Relaxed crystal structures

Cu2GeTe2S (Imm2), relaxed in r2SCAN+rVV10:
{"group": "Imm2", "cell": {"a": 4.146, "b": 12.203, "c": 5.55}, "sites": [["Cu", "4d", 0, 0.3496, 0], ["Ge", "2a", 0, 0, 0.0408], ["Te", "4d", 0, 0.1708, 0.759], ["S", "2b", 0, 0.5, 0.7658]]}

Cu2GeTe2S (Cc), relaxed in r2SCAN+rVV10:
{"group": "Cc", "cell": {"a": 6.938, "b": 12.169, "c": 7.027, "beta": 109.23}, "sites": [["Ge", "4a", 0, 0.0862, 0], ["Cu", "4a", -0.066, 0.4322, -0.0565], ["Cu", "4a", -0.0442, 0.7294, -0.014], ["S", "4a", 0.3449, 0.0776, 0.1003], ["Te", "4a", 0.3323, 0.4093, 0.099], ["Te", "4a", 0.339, 0.7581, 0.1038]]}

As2Te2S (P21/c), relaxed in r2SCANh:
{"group": "P2_1/n", "cell": {"a": 12.505, "b": 10.574, "c": 4.623, "beta": 88.34}, "sites": [["As", "4e", 0.2798, 0.1996, 0.8435], ["As", "4e", 0.4946, 0.3207, 0.3789], ["S", "4e", 0.4093, 0.1422, 0.5173], ["Te", "4e", 0.3507, 0.4146, 0.0316], ["Te", "4e", 0.1294, 0.3061, 0.5366]]}

Ag2Te3S (Cc), relaxed in r2SCAN+rVV10:
{"group": "Cc", "cell": {"a": 7.32, "b": 12.256, "c": 8.227, "beta": 122.02}, "sites": [["Ag", "4a", 0, 0.0078, 0], ["Ag", "4a", -0.0483, 0.34, 0.4839], ["Te", "4a", 0.4309, 0.3541, 0.2042], ["Te", "4a", 0.4284, 0.3169, 0.723], ["Te", "4a", 0.4632, 0.1508, 0.4978], ["S", "4a", 0.4258, 0.0025, 0.1638]]}
